Relaxed structures: P63/mmc Zr(10-11) on F-43m AlSb(110)

7 cells of Zr(10-11) on 5 of AlSb(110), with [2-1-1-3] along [001]; the film is strained by +1.5% and −0.2% in the plane and −0.7% along its normal. The learned potential PET-MAD placed the film on the substrate, for up to three pairs of terminations. DFT then relaxed up to 6 Å on each side of the interface, with the rest of the substrate held and the rest of the film rigid, and the same atoms of each slab alone.

The interface (Al55Sb55Zr70), relaxed in r2SCAN+rVV10:
180
Lattice="0 6.1652 0 -21.7972 0 0 0 0 48" pbc="T T F"
Sb -19.622 1.735 6.958
Sb -15.262 1.735 6.958
Sb -10.903 1.735 6.958
Sb -6.543 1.735 6.958
Sb -2.184 1.735 6.958
Al -17.445 0.486 7.768
Al -13.085 0.486 7.768
Al -8.726 0.486 7.768
Al -4.366 0.486 7.768
Al -0.007 0.486 7.768
Al -19.615 3.056 9.285
Al -15.256 3.056 9.285
Al -10.896 3.056 9.285
Al -6.537 3.056 9.285
Al -2.177 3.056 9.285
Sb -17.436 4.606 9.424
Sb -13.076 4.606 9.424
Sb -8.717 4.606 9.424
Sb -4.357 4.606 9.424
Sb 0.002 4.606 9.424
Sb -19.616 1.57 11.538
Sb -15.257 1.57 11.538
Sb -10.897 1.57 11.538
Sb -6.538 1.57 11.538
Sb -2.178 1.57 11.538
Al -17.439 0.02 11.583
Al -13.079 0.02 11.583
Al -8.72 0.02 11.583
Al -4.36 0.02 11.583
Al -0.001 0.02 11.583
Al -19.617 3.083 13.741
Al -15.258 3.083 13.741
Al -10.899 3.083 13.741
Al -6.539 3.083 13.741
Al -2.18 3.083 13.741
Sb -17.438 4.624 13.741
Sb -13.078 4.624 13.741
Sb -8.719 4.624 13.741
Sb -4.359 4.624 13.741
Sb 0 4.624 13.741
Al -17.438 0 15.92
Al -13.078 0 15.92
Al -8.719 0 15.92
Al -4.359 0 15.92
Al 0 0 15.92
Sb -19.617 1.541 15.92
Sb -15.258 1.541 15.92
Sb -10.899 1.541 15.92
Sb -6.539 1.541 15.92
Sb -2.18 1.541 15.92
Al -19.617 3.083 18.1
Al -15.258 3.083 18.1
Al -10.899 3.083 18.1
Al -6.539 3.083 18.1
Al -2.18 3.083 18.1
Sb -17.438 4.624 18.1
Sb -13.078 4.624 18.1
Sb -8.719 4.624 18.1
Sb -4.359 4.624 18.1
Sb 0 4.624 18.1
Al -17.438 0 20.28
Al -13.078 0 20.28
Al -8.719 0 20.28
Al -4.359 0 20.28
Al 0 0 20.28
Sb -19.617 1.541 20.28
Sb -15.258 1.541 20.28
Sb -10.899 1.541 20.28
Sb -6.539 1.541 20.28
Sb -2.18 1.541 20.28
Al -19.617 3.083 22.459
Al -15.258 3.083 22.459
Al -10.899 3.083 22.459
Al -6.539 3.083 22.459
Al -2.18 3.083 22.459
Sb -17.438 4.624 22.459
Sb -13.078 4.624 22.459
Sb -8.719 4.624 22.459
Sb -4.359 4.624 22.459
Sb 0 4.624 22.459
Sb -10.937 1.415 24.545
Al -17.36 0 24.65
Al -8.69 0.022 24.618
Al -0.024 0.068 24.573
Sb -19.594 1.495 24.577
Sb -6.5 1.525 24.604
Al -4.35 6.164 24.607
Sb -15.224 1.602 24.716
Sb -2.204 1.584 24.655
Al -13.14 6.087 24.709
Al -10.933 3.061 26.571
Al -19.649 3.18 26.602
Sb -8.723 4.526 26.68
Al -6.554 3.037 26.77
Al -2.188 3.234 26.753
Sb -17.402 4.563 26.802
Sb -4.41 4.7 26.825
Sb -0.013 4.754 26.764
Sb -13.021 4.636 26.982
Al -15.197 2.93 27.094
Al -4.439 0.216 28.913
Sb -19.832 1.863 28.872
Sb -15.229 0.921 29.041
Sb -10.994 1.958 28.978
Al -0.079 6.158 29.047
Sb -6.838 1.596 29.051
Sb -2.317 2.09 29.148
Al -17.941 5.854 29.063
Al -8.646 4.558 29.339
Al -11.642 5.471 29.28
Zr -9.421 0.642 31.024
Zr -0.079 3.939 31.014
Zr -13.005 1.603 31.087
Zr -3.224 4.825 31.141
Zr -6.302 5.757 31.126
Zr -18.851 3.513 31.169
Zr -19.876 0.293 31.341
Zr -15.894 2.719 31.255
Zr -4.371 1.937 31.399
Zr -10.569 3.789 31.426
Zr -13.612 4.78 31.404
Zr -16.607 5.808 31.546
Zr -1.162 0.803 31.575
Zr -7.426 2.987 31.564
Zr -11.562 6.129 33.431
Zr -20.887 2.42 33.502
Zr -2.186 3.388 33.501
Zr -5.298 4.214 33.512
Zr -8.474 5.193 33.526
Zr -14.643 0.819 33.597
Zr -17.828 1.663 33.554
Zr -21.687 5.495 33.849
Zr -3.116 0.312 33.884
Zr -6.21 1.179 33.891
Zr -9.326 2.116 33.895
Zr -12.454 3.063 33.875
Zr -18.622 4.736 33.935
Zr -15.534 3.907 33.965
Zr -19.717 0.777 35.947
Zr -1.034 1.658 35.947
Zr -4.148 2.538 35.947
Zr -7.262 3.419 35.947
Zr -10.376 4.3 35.947
Zr -13.489 5.181 35.947
Zr -16.603 6.061 35.947
Zr -8.1 0.338 36.354
Zr -11.214 1.219 36.354
Zr -14.328 2.1 36.354
Zr -17.441 2.98 36.354
Zr -20.555 3.861 36.354
Zr -1.872 4.742 36.354
Zr -4.986 5.623 36.354
Zr -2.969 0.804 38.368
Zr -6.083 1.685 38.368
Zr -9.197 2.566 38.368
Zr -12.31 3.447 38.368
Zr -15.424 4.327 38.368
Zr -18.538 5.208 38.368
Zr -21.652 6.089 38.368
Zr -13.021 0.308 38.862
Zr -16.135 1.189 38.862
Zr -19.249 2.069 38.862
Zr -0.566 2.95 38.862
Zr -3.68 3.831 38.862
Zr -6.794 4.712 38.862
Zr -9.908 5.592 38.862
Zr -4.781 0.058 40.723
Zr -7.895 0.939 40.723
Zr -11.009 1.82 40.723
Zr -14.123 2.701 40.723
Zr -17.237 3.582 40.723
Zr -20.351 4.462 40.723
Zr -1.667 5.343 40.723
Zr -17.989 0.371 41.106
Zr -21.103 1.252 41.106
Zr -2.419 2.133 41.106
Zr -5.533 3.014 41.106
Zr -8.647 3.894 41.106
Zr -11.761 4.775 41.106
Zr -14.875 5.656 41.106

The strained slab of P63/mmc Zr(10-11) alone (Zr70), relaxed in r2SCAN+rVV10:
70
Lattice="0 6.1652 0 -21.7972 0 0 0 0 23.04" pbc="T T F"
Zr -9.705 0.691 6.545
Zr -12.819 1.572 6.546
Zr -15.933 2.452 6.545
Zr -19.047 3.333 6.546
Zr -0.363 4.214 6.545
Zr -3.477 5.095 6.545
Zr -6.592 5.976 6.545
Zr -19.833 0.187 6.941
Zr -1.149 1.067 6.942
Zr -4.263 1.949 6.942
Zr -7.377 2.83 6.942
Zr -10.491 3.709 6.942
Zr -13.605 4.591 6.942
Zr -16.719 5.471 6.941
Zr -14.708 0.776 8.836
Zr -17.822 1.657 8.836
Zr -20.936 2.537 8.836
Zr -2.253 3.418 8.836
Zr -5.366 4.299 8.836
Zr -8.48 5.179 8.836
Zr -11.594 6.061 8.836
Zr -3.035 0.31 9.28
Zr -6.149 1.191 9.28
Zr -9.263 2.071 9.28
Zr -12.377 2.952 9.28
Zr -15.491 3.832 9.28
Zr -18.605 4.713 9.28
Zr -21.718 5.594 9.28
Zr -19.704 0.735 11.314
Zr -1.021 1.616 11.314
Zr -4.135 2.497 11.314
Zr -7.249 3.377 11.314
Zr -10.363 4.258 11.314
Zr -13.476 5.139 11.314
Zr -16.59 6.02 11.314
Zr -8.087 0.296 11.721
Zr -11.2 1.177 11.721
Zr -14.314 2.058 11.721
Zr -17.428 2.938 11.721
Zr -20.542 3.819 11.721
Zr -1.859 4.7 11.721
Zr -4.973 5.581 11.721
Zr -2.956 0.763 13.736
Zr -6.07 1.643 13.736
Zr -9.184 2.524 13.736
Zr -12.297 3.405 13.736
Zr -15.411 4.286 13.736
Zr -18.525 5.166 13.736
Zr -21.639 6.047 13.736
Zr -13.008 0.266 14.229
Zr -16.122 1.147 14.229
Zr -19.236 2.027 14.229
Zr -0.553 2.908 14.229
Zr -3.667 3.789 14.229
Zr -6.781 4.67 14.229
Zr -9.894 5.551 14.229
Zr -4.768 0.017 16.09
Zr -7.882 0.897 16.09
Zr -10.996 1.778 16.09
Zr -14.11 2.659 16.09
Zr -17.224 3.54 16.09
Zr -20.337 4.42 16.09
Zr -1.654 5.301 16.09
Zr -17.976 0.329 16.473
Zr -21.09 1.21 16.473
Zr -2.406 2.091 16.473
Zr -5.52 2.972 16.473
Zr -8.634 3.852 16.473
Zr -11.748 4.733 16.473
Zr -14.862 5.614 16.473
